Relaxed structures: Pnma Sr2Ge(100) on Pnma Sr2Si(100)

1 cell of Sr2Ge(100) on 1 of Sr2Si(100), with [010] along [010]; the film is strained by −0.1% and −0.4% in the plane and +0.1% along its normal. The learned potential PET-MAD placed the film on the substrate, for up to three pairs of terminations. DFT then relaxed up to 6 Å on each side of the interface, with the rest of the substrate held and the rest of the film rigid, and the same atoms of each slab alone.

The interface (12 Ge, 12 Si and 48 Sr atoms), relaxed in r2SCAN+rVV10:
72
Lattice="5.1204 0 0 0 9.5599 0 0 0 61.44" pbc="T T F"
Sr 1.281 7.679 6.967
Sr 1.278 3.753 7.46
Si 3.845 5.834 8.23
Si 1.282 0.947 8.653
Sr 3.843 8.96 9.31
Sr 3.846 3.102 10.291
Sr 1.287 6.441 10.635
Sr 1.279 0.728 11.805
Si 3.84 8.579 12.513
Si 1.28 3.799 12.57
Sr 3.84 5.524 13.335
Sr 3.84 1.676 14.409
Sr 1.28 7.883 14.719
Sr 1.28 4.036 15.794
Si 1.28 0.981 16.615
Si 3.84 5.761 16.559
Sr 3.84 8.816 17.38
Sr 3.84 3.103 18.455
Sr 1.28 6.456 18.765
Sr 1.28 0.744 19.839
Si 3.84 8.579 20.604
Si 1.28 3.799 20.661
Sr 3.84 5.524 21.425
Sr 3.84 1.676 22.5
Sr 1.28 7.883 22.81
Sr 1.28 4.036 23.884
Si 3.84 5.761 24.649
Si 1.28 0.981 24.706
Sr 3.838 8.831 25.452
Sr 3.843 3.091 26.529
Sr 1.281 6.486 26.797
Sr 1.28 0.756 27.928
Si 1.275 3.835 28.684
Si 3.837 8.608 28.671
Sr 3.835 5.535 29.435
Sr 3.842 1.712 30.554
Sr 1.279 7.866 30.814
Sr 1.279 4.047 31.909
Ge 1.276 0.983 32.7
Ge 3.835 5.755 32.664
Sr 3.836 8.82 33.441
Sr 3.839 3.096 34.559
Sr 1.273 6.481 34.831
Sr 1.276 0.747 35.913
Ge 1.274 3.813 36.721
Ge 3.836 8.595 36.662
Sr 3.832 5.527 37.48
Sr 3.834 1.705 38.566
Sr 1.278 7.886 38.875
Sr 1.275 4.062 39.96
Ge 3.834 5.772 40.719
Ge 1.275 0.994 40.783
Sr 3.837 8.84 41.542
Sr 3.835 3.102 42.627
Sr 1.271 6.481 42.934
Sr 1.274 0.744 44.019
Ge 1.274 3.813 44.841
Ge 3.836 8.595 44.782
Sr 3.832 5.527 45.601
Sr 3.834 1.705 46.687
Sr 1.278 7.886 46.996
Sr 1.275 4.062 48.081
Ge 3.834 5.772 48.839
Ge 1.275 0.994 48.903
Sr 3.837 8.826 49.597
Sr 3.838 3.104 50.767
Sr 1.278 6.465 51.141
Sr 1.278 0.585 52.11
Ge 3.839 8.581 52.756
Ge 1.271 3.714 53.241
Sr 3.832 5.799 53.991
Sr 3.833 1.854 54.473

The strained slab of Pnma Sr2Ge(100) alone (12 Ge and 24 Sr atoms), relaxed in r2SCAN+rVV10:
36
Lattice="5.1204 0 0 0 9.5599 0 0 0 38.4" pbc="T T F"
Sr 1.276 7.725 7.503
Sr 1.274 3.788 7.936
Ge 3.836 5.874 8.752
Ge 1.276 0.993 9.224
Sr 3.836 8.992 9.853
Sr 3.837 3.133 10.787
Sr 1.275 6.475 11.215
Sr 1.275 0.774 12.362
Ge 1.274 3.813 13.14
Ge 3.836 8.595 13.082
Sr 3.832 5.527 13.9
Sr 3.834 1.705 14.986
Sr 1.278 7.886 15.295
Sr 1.275 4.062 16.38
Ge 3.834 5.772 17.139
Ge 1.275 0.994 17.202
Sr 3.837 8.84 17.962
Sr 3.835 3.102 19.047
Sr 1.271 6.481 19.354
Sr 1.274 0.744 20.439
Ge 3.836 8.595 21.202
Ge 1.274 3.813 21.261
Sr 3.832 5.527 22.021
Sr 3.834 1.705 23.107
Sr 1.278 7.886 23.416
Sr 1.275 4.062 24.5
Ge 1.275 0.994 25.323
Ge 3.834 5.772 25.259
Sr 3.837 8.826 26.017
Sr 3.838 3.104 27.187
Sr 1.278 6.465 27.561
Sr 1.278 0.585 28.53
Ge 3.839 8.581 29.176
Ge 1.271 3.714 29.661
Sr 3.832 5.799 30.411
Sr 3.833 1.854 30.892
